Relaxed surfaces of SbK3O4 (P2/c)

Miller indices refer to the conventional cell with roughly a = 6.5 Å, b = 7.3 Å, c = 5.7 Å, beta = 109.0°. A slab's termination, or an adsorbate's site, needn't be the most stable one. Unless it was free, the lattice is the bulk crystal's, which may come from another functional.

A (10-1) slab (18 K, 24 O and 6 Sb atoms), relaxed in r2SCAN+rVV10 with the first 16 atoms held:
48
Lattice="7.1437 0 0 0 7.3021 0 0 0 28.4756" pbc="T T F"
O 0.717 0.648 12.657
O 3.548 5.13 12.877
K 5.703 2.841 13.018
K 2.131 2.855 13.018
Sb 2.131 6.467 13.018
K 5.703 6.537 13.018
O 0.714 5.13 13.16
O 3.545 0.648 13.379
O 2.137 6.654 15.096
O 4.968 2.172 15.316
Sb 3.551 0.835 15.457
K 7.123 0.765 15.457
K 3.551 4.447 15.457
K 7.123 4.461 15.457
O 2.135 2.172 15.599
O 4.966 6.654 15.818
O 5.209 0.373 7.594
K 2.839 6.456 7.647
K 2.127 2.835 7.89
O 0.565 5.078 7.85
K 6.108 2.739 7.984
O 4.935 5.026 8.438
Sb 6.356 6.359 8.358
O 0.726 0.55 8.565
O 6.439 6.605 10.337
O 2.125 2.205 10.383
K 4.24 0.712 10.457
K 3.903 4.31 10.547
Sb 0.733 0.829 10.586
K 0.604 4.405 10.616
O 6.427 2.128 10.671
O 2.11 6.642 10.948
O 3.572 0.66 17.527
O 6.399 5.175 17.805
K 5.078 2.897 17.859
K 1.78 2.993 17.928
Sb 4.949 6.473 17.89
K 1.442 6.59 18.018
O 6.387 0.697 18.138
O 3.557 5.097 18.093
O 4.956 6.753 19.91
O 0.747 2.277 20.037
Sb 6.47 0.943 20.117
K 6.718 4.563 20.491
O 5.117 2.224 20.625
K 3.555 4.467 20.586
K 2.843 0.846 20.829
O 0.473 6.929 20.882

A (011) slab (18 K, 24 O and 6 Sb atoms), relaxed in r2SCAN+rVV10 with the first 16 atoms held:
48
Lattice="6.504 0 0 1.7783 9.0565 0 0 0 27.8165" pbc="T T F"
O 7.613 6.433 12.099
K 2.807 4.478 12.376
K 6.949 8.981 12.357
O 4.127 2.333 12.922
K 1.918 1.22 13.308
Sb 6.059 5.769 13.322
O 5.016 7.42 13.332
O 6.724 3.804 13.493
O 4.505 4.802 14.324
O 6.214 1.186 14.485
Sb 5.17 2.837 14.494
K 2.807 7.386 14.509
O 7.103 6.273 14.894
K 1.918 4.128 15.441
K 6.059 8.681 15.459
O 3.616 2.173 15.717
K 5.17 8.153 7.7
K 6.777 3.131 7.895
O 1.234 0.449 8.089
O 5.94 5.653 8.567
K 3.539 5.003 8.661
O 5.095 1.322 8.759
O 2.074 7.023 9.224
Sb 8.106 8.983 9.283
K 2.828 1.701 9.965
O 6.405 8.023 10.029
O 1.487 4.337 10.059
Sb 6.975 6.019 10.161
O 0.673 0.513 10.901
K 3.924 7.422 11.05
K 5.985 2.86 11.122
O 5.413 5.356 11.374
O 5.816 3.25 16.442
K 5.245 5.746 16.695
K 0.801 1.184 16.767
O 4.053 8.093 16.916
Sb 4.254 2.587 17.656
O 4.825 0.583 17.788
O 3.239 4.269 17.758
K 1.897 6.905 17.851
Sb 4.902 8.68 18.533
O 2.652 1.583 18.593
O 6.135 7.284 19.057
O 5.29 2.953 19.249
K 1.186 3.603 19.156
O 3.492 8.157 19.728
K 4.452 5.475 19.922
K 6.06 0.453 20.117

A (010) slab (12 K, 16 O and 4 Sb atoms), relaxed in r2SCAN+rVV10 with the first 12 atoms held:
32
Lattice="5.6446 0 0 -2.049 6.1728 0 0 0 28.5716" pbc="T T F"
K 3.209 3.086 11.4
Sb 1.411 0 11.47
O 2.002 1.296 12.807
O -1.229 4.877 12.807
K 4.233 0 13.49
K 0.387 3.086 13.476
K 1.411 0 15.082
K 3.209 3.086 15.096
O 4.824 1.296 15.765
O 1.594 4.877 15.765
Sb 4.233 0 17.102
K 0.387 3.086 17.172
K 1.411 0 7.804
K 3.209 3.086 7.997
O 4.853 1.279 8.473
O 1.565 4.894 8.473
Sb 4.233 0 9.783
K 0.387 3.086 9.848
O 2.42 1.05 9.971
O -1.647 5.123 9.971
O 5.259 1.03 11.283
O 1.159 5.143 11.283
O 2.437 1.03 17.289
O -1.664 5.143 17.289
O 5.243 1.05 18.6
O 1.175 5.123 18.6
K 3.209 3.086 18.723
Sb 1.411 0 18.788
O 2.031 1.279 20.099
O -1.257 4.894 20.099
K 0.387 3.086 20.575
K 4.233 0 20.768

A (021) slab (24 K, 32 O and 8 Sb atoms), relaxed in r2SCAN+rVV10 with the first 24 atoms held:
64
Lattice="6.504 0 0 -2.9475 12.9661 0 0 0 27.7977" pbc="T T F"
O 1.999 10.106 11.833
O 1.488 7.307 11.896
K -0.445 5.51 12.294
Sb 1.334 12.015 12.326
K 5.17 2.4 12.487
Sb 0.445 8.861 12.454
O 3.238 0.602 12.885
O -0.22 10.77 12.948
O -1.109 7.827 13.386
K 1.918 3.304 13.814
O 4.127 4.482 13.821
K 3.697 9.762 13.777
K 1.029 0.179 13.984
K 2.807 6.687 14.021
O 2.377 11.967 13.976
O 1.109 8.622 14.412
O 0.22 5.679 14.85
O -0.29 2.881 14.913
K 4.281 1.083 15.311
Sb -0.445 7.588 15.343
Sb 5.17 4.434 15.471
K 0.445 10.939 15.504
O -1.488 9.142 15.902
O 4.505 6.343 15.965
K -1.54 12.92 7.352
K 3.314 3.153 7.771
O 3.765 0.617 8.019
O 1.199 4.323 8.638
O 0.105 1.669 8.759
O 3.126 11.87 8.768
K 1.264 10.155 9.195
K 0.423 6.773 9.344
Sb 5.045 0.397 9.431
Sb -0.236 3.45 9.579
O 5.106 5.007 9.613
O 4.544 2.368 10.033
O 0.64 12.221 10.427
K 2.009 1.235 10.617
K 2.909 4.543 10.839
O -0.511 8.889 10.756
K -1.883 11.159 10.807
K 3.769 7.85 10.979
O 5.814 0.098 11.349
O 0.656 3.383 11.275
O 3.637 3.385 16.448
O 2.291 0.1 16.523
K 2.735 8.599 16.819
K 1.883 5.29 16.991
O 0.511 7.56 17.042
K 3.595 11.906 16.959
K 0.938 2.248 17.18
O -0.64 4.228 17.371
O 4.908 1.115 17.764
Sb 3.184 0.033 18.219
O 1.398 11.442 18.185
Sb 4.407 3.086 18.366
K -0.423 9.676 18.454
K -1.264 6.294 18.603
O 2.842 1.814 19.039
O 3.378 4.579 19.03
O -1.199 12.126 19.159
O 5.686 2.866 19.779
K 6.137 0.33 20.027
K 1.54 3.529 20.446
